Relaxed surfaces of ThTe2I2 (C2/m)

Miller indices refer to the conventional cell with roughly a = 7.6 Å, b = 14.3 Å, c = 7.7 Å, beta = 111.3°. A slab's termination, or an adsorbate's site, needn't be the most stable one. Unless it was free, the lattice is the bulk crystal's, which may come from another functional.

A (001) slab (8 I, 8 Te and 4 Th atoms), relaxed in r2SCAN+rVV10:
20
Lattice="7.6646 0 0 -3.8323 7.2079 0 0 0 27.8477" pbc="T T F"
Te 7.538 0 7.806
I 2.432 2.999 8.402
I -1.401 4.209 8.402
Te 5.344 0 9.439
Th -0.016 2.053 10.276
Th 3.816 5.154 10.276
Te 2.285 0 11.152
I 5.205 3.014 12.135
I 1.372 4.194 12.135
Te 0.067 0 12.763
Te 4.857 0 15.084
I -0.281 3.014 15.712
I 3.551 4.194 15.712
Te 2.638 0 16.696
Th 4.939 2.053 17.572
Th 1.107 5.154 17.572
Te 7.244 0 18.408
I 2.492 2.999 19.446
I -1.341 4.209 19.446
Te 5.05 0 20.041

A (11-2) slab (16 I, 16 Te and 8 Th atoms), relaxed in r2SCAN+rVV10:
40
Lattice="8.1633 0 0 -2.2538 13.2744 0 0 0 30.8078" pbc="T T F"
Te 2.229 6.458 7.83
I 6.19 7.373 7.936
I -0.597 11.276 9.118
Th 0.485 8.536 9.591
Te 3.432 9.87 9.667
I 5.354 3.938 9.952
Te 1.268 5.473 10.204
Th 4.143 6.846 10.393
Te 6.829 0.443 11.462
I 2.498 1.498 11.497
I 6.663 8.001 11.96
Te 2.417 9.022 12.059
Th 5.05 2.7 12.927
Te -0.216 4.074 13.069
I 3.814 5.584 13.33
I -0.46 11.509 13.772
Te 3.519 13.009 13.882
Th 0.505 1.098 14.014
Te 1.009 8.139 15.316
I 3.06 2.299 15.423
I 4.841 9.192 15.384
Te 6.891 3.352 15.492
Th -0.768 10.393 16.794
Te 2.128 11.756 16.926
I -2.056 13.256 17.035
I 4.086 5.906 17.477
Te -0.047 7.417 17.739
Th 2.851 8.791 17.881
Te 5.484 2.469 18.748
I 1.238 3.49 18.847
I 5.403 9.993 19.311
Te 1.072 11.048 19.346
Th 3.758 4.645 20.415
Te 6.633 6.018 20.604
I 2.547 7.552 20.855
Te 4.469 1.621 21.141
Th 7.416 2.955 21.216
I 0.334 0.215 21.69
I 1.711 4.118 22.872
Te 5.672 5.033 22.978
